Relaxed point defects in YIn15N16 (I-43m)

Each is one defect in a periodic cell, named by the atoms that it adds and removes. Nearby atoms may have rearranged, and its site needn't be the most stable one. Unless it was free, the lattice is the bulk crystal's, which may come from another functional.

Y in place of one N atom (In30N31Y3, charge +6), loosely relaxed in r2SCAN+rVV10:
64
Lattice="0 0 -10.0023 0 10.0023 0 10.0023 0 0" pbc="T T T"
Y 0.011 0.011 -9.993
N 6.306 1.203 -8.8
N 8.697 3.788 -8.838
N 6.244 6.245 -8.809
N 1.203 6.305 -8.799
N 3.788 8.697 -8.838
N 8.732 8.731 -8.783
N 3.675 3.674 -8.718
Y 2.301 2.299 -7.704
In 5.266 2.478 -7.524
In 7.465 5.102 -7.537
In 2.479 5.265 -7.524
In 5.103 7.466 -7.537
In 9.926 7.481 -7.524
In 7.482 9.926 -7.524
In 9.402 2.825 -7.178
In 2.825 9.4 -7.178
N 3.675 1.284 -6.33
N 1.287 3.673 -6.33
N 6.375 3.729 -6.274
N 8.746 6.234 -6.255
N 3.729 6.375 -6.274
N 6.234 8.748 -6.256
N 8.696 1.166 -6.214
N 1.164 8.698 -6.215
Y 4.99 4.99 -5.013
In 9.959 5.036 -4.967
In 7.499 7.5 -4.978
In 5.036 9.96 -4.967
In 9.984 9.985 -4.958
In 7.465 2.466 -4.9
In 2.466 7.465 -4.901
In 2.48 2.479 -4.739
N 6.244 1.194 -3.758
N 8.747 3.747 -3.768
N 1.194 6.245 -3.759
N 3.747 8.747 -3.769
N 8.742 8.743 -3.765
N 1.204 1.204 -3.698
N 6.264 6.266 -3.737
N 3.729 3.729 -3.628
In 5.103 2.466 -2.537
In 9.927 2.479 -2.522
In 7.499 5.025 -2.503
In 2.466 5.102 -2.538
In 5.023 7.5 -2.503
In 9.945 7.497 -2.506
In 2.479 9.927 -2.522
In 7.497 9.945 -2.506
N 3.788 1.165 -1.306
N 8.731 1.22 -1.273
N 6.234 3.747 -1.256
N 1.165 3.788 -1.305
N 3.747 6.234 -1.256
N 8.742 6.238 -1.26
N 1.221 8.731 -1.272
N 6.237 8.743 -1.26
In 2.825 2.826 -0.602
In 7.481 2.479 -0.077
In 2.479 7.481 -0.076
In 7.497 7.497 -0.058
In 5.036 5.036 -0.043
In 9.984 5.045 -0.018
In 5.045 9.984 -0.018

Y in place of one N atom (In30N31Y3, charge +3, atomic moments summing to 0.7 μB), loosely relaxed in r2SCAN+rVV10:
64
Lattice="0 0 -10.0023 0 10.0023 0 10.0023 0 0" pbc="T T T"
In 1.996 2.559 -9.994
In 9.96 5.103 -9.998
In 2.422 7.516 -10
In 7.562 7.551 -9.993
Y 4.788 2.678 -9.8
N 1.143 1.213 -8.661
N 6.185 1.314 -8.748
N 8.8 3.803 -8.712
N 1.253 6.24 -8.746
N 6.329 6.386 -8.657
N 3.698 8.725 -8.731
N 8.716 8.717 -8.659
In 2.596 4.91 -7.647
In 7.538 5.032 -7.483
In 0.016 7.468 -7.456
In 2.473 9.999 -7.489
In 7.505 9.977 -7.453
In 9.98 2.53 -7.405
In 4.963 7.553 -7.431
In 5.167 2.368 -6.967
N 1.29 3.784 -6.278
N 3.673 6.273 -6.332
N 1.232 8.767 -6.254
N 3.689 1.183 -6.155
N 8.74 1.236 -6.23
N 6.392 3.794 -6.15
N 8.752 6.257 -6.224
N 6.245 8.764 -6.219
In 2.408 2.502 -4.981
In 0.026 5.026 -5.023
Y 4.964 5.075 -4.993
In 2.449 7.496 -5.038
In 7.535 7.515 -4.982
In 4.984 9.917 -4.951
In 10 9.976 -4.998
In 7.607 2.488 -4.934
N 6.25 1.232 -3.801
N 3.664 3.747 -3.75
N 8.745 3.818 -3.75
N 1.249 6.25 -3.767
N 3.696 8.749 -3.752
N 1.219 1.237 -3.738
N 6.279 6.308 -3.7
N 8.748 8.769 -3.738
In 4.963 2.481 -2.719
In 9.948 2.511 -2.585
In 5.001 7.562 -2.559
In 2.477 0 -2.507
In 7.483 -0.001 -2.531
In 2.448 5.008 -2.5
In 7.506 5.039 -2.497
In 0.004 7.49 -2.547
N 8.709 1.283 -1.318
N 1.074 3.84 -1.342
N 3.685 6.348 -1.324
N 8.722 6.292 -1.259
N 1.262 8.73 -1.3
N 6.268 8.736 -1.264
N 3.751 1.306 -1.186
N 6.142 3.771 -1.166
In 7.723 2.557 0
In 5.068 5.528 -0.035
In 4.976 9.779 -0.001
Y 9.939 9.939 -0.014

Y in place of one N atom (In30N31Y3, charge +5, atomic moments summing to 0.6 μB), loosely relaxed in r2SCAN+rVV10:
64
Lattice="0 0 -10.0023 0 10.0023 0 10.0023 0 0" pbc="T T T"
Y 0.049 0.049 -9.955
N 6.307 1.199 -8.804
N 8.67 3.807 -8.837
N 6.244 6.244 -8.804
N 1.199 6.306 -8.804
N 3.807 8.669 -8.837
N 8.741 8.74 -8.773
N 3.685 3.686 -8.744
Y 2.34 2.34 -7.663
In 5.274 2.476 -7.527
In 7.469 5.096 -7.528
In 2.477 5.275 -7.526
In 5.097 7.471 -7.527
In 9.918 7.477 -7.518
In 7.479 9.919 -7.518
In 9.439 2.736 -7.268
In 2.733 9.437 -7.27
N 3.685 1.258 -6.318
N 1.263 3.687 -6.316
N 6.361 3.732 -6.271
N 3.732 6.364 -6.271
N 8.671 1.167 -6.197
N 8.74 6.235 -6.246
N 1.166 8.67 -6.197
N 6.237 8.742 -6.246
Y 4.993 4.994 -5.009
In 9.967 5.025 -4.978
In 7.505 7.505 -4.97
In 5.025 9.967 -4.978
In 9.982 9.982 -4.968
In 7.469 2.475 -4.907
In 2.475 7.47 -4.907
In 2.478 2.476 -4.728
N 6.244 1.199 -3.759
N 8.74 3.757 -3.767
N 1.198 6.244 -3.759
N 3.756 8.741 -3.767
N 8.748 8.748 -3.755
N 1.199 1.199 -3.696
N 6.268 6.27 -3.733
N 3.733 3.732 -3.639
In 5.097 2.475 -2.533
In 9.918 2.485 -2.526
In 7.505 5.032 -2.497
In 2.475 5.096 -2.533
In 5.031 7.506 -2.497
In 9.96 7.503 -2.499
In 2.485 9.919 -2.525
In 7.503 9.96 -2.5
N 3.806 1.166 -1.333
N 8.741 1.23 -1.262
N 1.166 3.807 -1.334
N 6.236 3.757 -1.262
N 3.756 6.236 -1.262
N 8.748 6.248 -1.255
N 1.23 8.741 -1.262
N 6.247 8.748 -1.255
In 2.733 2.734 -0.566
In 7.478 2.485 -0.084
In 2.485 7.477 -0.084
In 5.025 5.025 -0.036
In 9.982 5.035 -0.022
In 7.503 7.503 -0.043
In 5.035 9.982 -0.021

In in place of one N atom (In31N31Y2, charge +2), loosely relaxed in r2SCAN+rVV10:
64
Lattice="0 0 -10.0023 0 10.0023 0 10.0023 0 0" pbc="T T T"
In 2.555 2.556 -9.986
N 6.333 1.151 -8.813
N 8.784 3.727 -8.772
N 1.152 6.33 -8.814
N 8.704 8.702 -8.757
N 3.727 8.784 -8.773
N 1.333 1.333 -8.715
N 6.169 6.168 -8.746
In 4.676 4.673 -7.852
In 9.998 2.468 -7.491
In 7.659 5 -7.519
In 9.94 7.557 -7.475
In 5 7.657 -7.521
In 7.558 9.938 -7.475
In 2.47 9.998 -7.492
In 5.202 2.029 -7.325
In 2.027 5.197 -7.327
N 6.196 3.767 -6.358
N 3.766 6.191 -6.362
N 8.746 1.232 -6.253
N 1.235 8.746 -6.253
N 3.711 1.173 -6.175
N 1.173 3.706 -6.174
N 8.757 6.26 -6.225
N 6.26 8.753 -6.227
In 0.006 0.005 -4.981
In 2.489 2.486 -4.957
In 7.523 2.461 -4.991
In 2.463 7.524 -4.991
In 7.531 7.53 -4.961
In 9.948 5.006 -4.936
In 5.009 9.946 -4.938
Y 5.013 5.014 -4.833
N 6.249 1.233 -3.775
N 8.742 3.717 -3.766
N 1.237 6.247 -3.776
N 3.72 8.742 -3.766
N 1.244 1.243 -3.748
N 3.708 3.704 -3.675
N 6.317 6.319 -3.664
N 8.77 8.769 -3.74
In 2.489 0.008 -2.502
In 7.516 0.013 -2.507
In 4.983 2.42 -2.512
In 0.01 2.49 -2.502
In 2.425 4.982 -2.513
In 7.602 5.021 -2.53
In 0.014 7.512 -2.508
In 5.024 7.604 -2.529
N 6.322 3.688 -1.364
N 3.692 6.323 -1.365
N 8.731 1.282 -1.284
N 1.281 8.727 -1.283
N 3.742 1.25 -1.229
N 1.253 3.744 -1.23
N 8.761 6.261 -1.247
N 6.265 8.763 -1.245
In 5.157 5.156 -0.503
Y 0.022 0.021 -0.001
In 7.522 2.503 -0.019
In 9.987 4.987 -0.043
In 2.504 7.519 -0.019
In 7.496 7.495 -0.029
In 4.989 9.987 -0.042

In in place of one N atom (In31N31Y2, charge +4), loosely relaxed in r2SCAN+rVV10:
64
Lattice="0 0 -10.0023 0 10.0023 0 10.0023 0 0" pbc="T T T"
Y 0.016 0.018 -9.982
N 6.361 1.165 -8.834
N 8.743 3.767 -8.799
N 6.237 6.24 -8.757
N 1.166 6.358 -8.833
N 3.765 8.745 -8.8
N 8.715 8.712 -8.78
N 1.422 1.42 -8.69
In 2.849 2.855 -7.803
In 9.864 2.545 -7.489
In 7.55 5.043 -7.538
In 9.915 7.547 -7.493
In 5.04 7.552 -7.538
In 2.543 9.864 -7.489
In 7.548 9.914 -7.494
In 5.51 2.292 -7.341
In 2.288 5.507 -7.336
N 8.761 1.22 -6.27
N 3.739 1.339 -6.318
N 1.335 3.74 -6.312
N 1.223 8.758 -6.268
N 6.253 8.763 -6.251
N 6.419 3.758 -6.234
N 8.76 6.256 -6.249
N 3.761 6.411 -6.234
In 7.593 2.472 -4.95
Y 5.009 5.005 -5.017
In 9.991 5.045 -4.986
In 7.51 7.514 -4.978
In 5.042 9.995 -4.988
In 9.991 9.991 -5
In 2.477 7.592 -4.95
In 2.49 2.491 -4.825
N 6.274 1.253 -3.783
N 8.773 3.791 -3.773
N 1.254 6.277 -3.783
N 3.791 8.775 -3.773
N 8.759 8.76 -3.763
N 1.222 1.221 -3.737
N 3.741 3.74 -3.681
N 6.279 6.28 -3.729
In 9.933 2.496 -2.561
In 2.497 9.935 -2.559
In 5.056 2.492 -2.534
In 7.525 5.041 -2.512
In 2.491 5.056 -2.535
In 5.041 7.525 -2.513
In 9.984 7.504 -2.517
In 7.503 9.986 -2.518
N 1.18 3.815 -1.35
N 3.817 1.18 -1.348
N 8.746 1.261 -1.296
N 6.254 3.752 -1.265
N 3.75 6.255 -1.265
N 8.759 6.255 -1.261
N 1.26 8.747 -1.295
N 6.256 8.758 -1.262
In 2.368 2.368 -0.498
In 7.53 2.512 -0.069
In 5.093 5.095 -0.112
In 2.51 7.531 -0.068
In 9.983 5.016 -0.026
In 7.493 7.491 -0.046
In 5.019 9.981 -0.027

In in place of one N atom (In31N31Y2, charge -2), loosely relaxed in r2SCAN+rVV10:
64
Lattice="0 0 -10.0023 0 10.0023 0 10.0023 0 0" pbc="T T T"
Y 0 0.001 -9.997
In 5.03 0.014 -9.996
In 0.02 5.026 -9.994
In 7.519 7.515 -9.986
N 6.414 1.118 -8.774
N 8.777 3.755 -8.777
N 6.27 6.272 -8.754
N 1.123 6.408 -8.771
N 3.756 8.776 -8.777
N 1.298 1.294 -8.722
N 8.738 8.734 -8.729
In 3.823 3.825 -8.476
In 2.542 0.028 -7.488
In 0.031 2.541 -7.49
In 7.519 4.979 -7.528
In 4.98 7.519 -7.525
In 9.941 7.57 -7.441
In 7.574 9.938 -7.441
In 5.3 2.195 -7.264
In 2.205 5.305 -7.254
N 8.809 1.234 -6.247
N 6.472 3.689 -6.18
N 8.732 6.258 -6.245
N 3.697 6.476 -6.167
N 6.26 8.734 -6.243
N 1.235 8.806 -6.247
N 3.77 1.118 -6.111
N 1.12 3.772 -6.113
Y 4.962 4.958 -5.118
In 0.014 0.012 -4.971
In 2.492 2.492 -5.019
In 7.504 7.503 -4.985
In 7.627 2.458 -4.928
In 9.926 5.049 -4.924
In 2.458 7.628 -4.923
In 5.05 9.928 -4.923
N 6.287 1.234 -3.75
N 6.252 6.248 -3.77
N 1.255 1.253 -3.732
N 3.728 3.725 -3.74
N 8.769 3.767 -3.701
N 1.233 6.285 -3.75
N 3.77 8.771 -3.7
N 8.757 8.756 -3.741
In 7.512 0.006 -2.485
In 5.021 2.495 -2.526
In 9.991 2.511 -2.514
In 2.497 5.02 -2.528
In 7.543 5.048 -2.534
In 0.004 7.508 -2.484
In 5.053 7.545 -2.539
In 2.51 9.987 -2.514
N 6.331 3.749 -1.361
N 3.746 6.342 -1.369
N 3.8 1.193 -1.318
N 8.733 1.293 -1.275
N 1.203 3.796 -1.314
N 1.289 8.731 -1.274
N 8.756 6.268 -1.241
N 6.275 8.754 -1.243
In 2.439 2.428 -0.202
In 5.121 5.133 -0.25
In 7.485 2.531 -0.004
In 2.53 7.487 -0.004

In in place of one N atom (In31N31Y2, charge +3, atomic moments summing to 0.6 μB), loosely relaxed in r2SCAN+rVV10:
64
Lattice="0 0 -10.0023 0 10.0023 0 10.0023 0 0" pbc="T T T"
Y 0.008 0.006 -9.999
N 6.333 1.155 -8.811
N 8.786 3.73 -8.77
N 1.156 6.331 -8.811
N 3.729 8.786 -8.77
N 1.326 1.325 -8.712
N 6.168 6.167 -8.733
N 8.694 8.691 -8.749
In 4.677 4.675 -7.857
In 9.998 2.475 -7.489
In 7.662 5.001 -7.514
In 9.939 7.553 -7.473
In 5 7.66 -7.515
In 7.555 9.936 -7.474
In 2.476 9.998 -7.488
In 5.2 2.029 -7.327
In 2.028 5.196 -7.327
N 6.192 3.767 -6.364
N 3.767 6.188 -6.366
N 8.748 1.233 -6.257
N 1.236 8.748 -6.258
N 3.713 1.176 -6.173
N 1.177 3.709 -6.172
N 8.759 6.26 -6.219
N 6.261 8.756 -6.221
In 0.007 0.005 -4.982
In 2.491 2.488 -4.956
In 7.526 2.458 -4.993
In 2.46 7.526 -4.992
In 7.534 7.533 -4.959
In 9.951 5.006 -4.934
In 5.009 9.95 -4.935
Y 5.017 5.016 -4.834
N 6.249 1.239 -3.775
N 8.739 3.719 -3.77
N 1.243 6.246 -3.775
N 3.722 8.739 -3.77
N 1.244 1.243 -3.749
N 3.708 3.705 -3.674
N 6.32 6.322 -3.661
N 8.773 8.772 -3.739
In 7.518 0.016 -2.507
In 4.988 2.431 -2.512
In 0 2.485 -2.511
In 2.436 4.988 -2.512
In 7.602 5.021 -2.532
In 0.016 7.514 -2.509
In 5.024 7.604 -2.531
In 2.485 10 -2.511
N 6.322 3.694 -1.356
N 3.698 6.324 -1.355
N 8.73 1.284 -1.279
N 1.283 8.727 -1.28
N 3.751 1.242 -1.239
N 1.245 3.752 -1.24
N 8.762 6.261 -1.247
N 6.264 8.763 -1.245
In 5.178 5.176 -0.499
In 2.497 2.497 -0.037
In 7.522 2.507 -0.015
In 9.986 4.992 -0.038
In 2.507 7.52 -0.016
In 7.497 7.495 -0.03
In 4.994 9.985 -0.037

In in place of one N atom (In31N31Y2, charge -1, atomic moments summing to 0.7 μB), loosely relaxed in r2SCAN+rVV10:
64
Lattice="0 0 -10.0023 0 10.0023 0 10.0023 0 0" pbc="T T T"
In 0.008 5.022 -9.993
In 2.526 7.485 -9.995
In 7.534 7.542 -9.998
N 6.422 1.096 -8.792
N 8.764 3.753 -8.771
N 6.291 6.306 -8.751
N 1.128 6.388 -8.765
N 3.752 8.777 -8.768
N 1.267 1.271 -8.701
N 8.75 8.727 -8.721
In 3.872 3.853 -8.52
In 2.527 0.017 -7.484
In 0.008 2.532 -7.481
In 7.518 4.989 -7.525
In 4.973 7.522 -7.515
In 9.949 7.558 -7.435
In 7.582 9.919 -7.438
In 5.364 2.165 -7.283
In 2.197 5.269 -7.263
N 3.779 1.18 -6.165
N 8.783 1.236 -6.237
N 6.431 3.696 -6.198
N 8.723 6.26 -6.236
N 3.68 6.458 -6.179
N 6.246 8.741 -6.24
N 1.231 8.803 -6.235
N 1.114 3.763 -6.119
Y 4.959 4.981 -5.091
In 0.006 0.016 -4.969
In 2.486 2.505 -5.011
In 7.498 7.514 -4.977
In 7.606 2.471 -4.922
In 9.934 5.051 -4.927
In 2.454 7.615 -4.923
In 5.032 9.95 -4.938
N 6.267 1.241 -3.755
N 6.252 6.26 -3.753
N 1.26 1.252 -3.739
N 3.722 3.729 -3.731
N 8.776 3.764 -3.714
N 1.238 6.277 -3.739
N 3.766 8.78 -3.714
N 8.756 8.758 -3.739
In 7.503 0.013 -2.497
In 5.001 2.49 -2.517
In 10 2.513 -2.518
In 2.491 5.009 -2.509
In 7.565 5.051 -2.55
In 0.007 7.51 -2.487
In 5.039 7.554 -2.535
In 2.509 9.993 -2.512
N 6.353 3.733 -1.386
N 3.781 1.204 -1.294
N 8.738 1.288 -1.291
N 1.208 3.787 -1.289
N 3.76 6.311 -1.33
N 1.301 8.72 -1.276
N 6.271 8.757 -1.253
N 8.757 6.271 -1.242
In 5.246 5.174 -0.286
In 2.407 2.411 -0.148
In 5.018 0.002 -0.003
In 7.5 2.521 -0.018
Y 9.999 9.992 -0.003
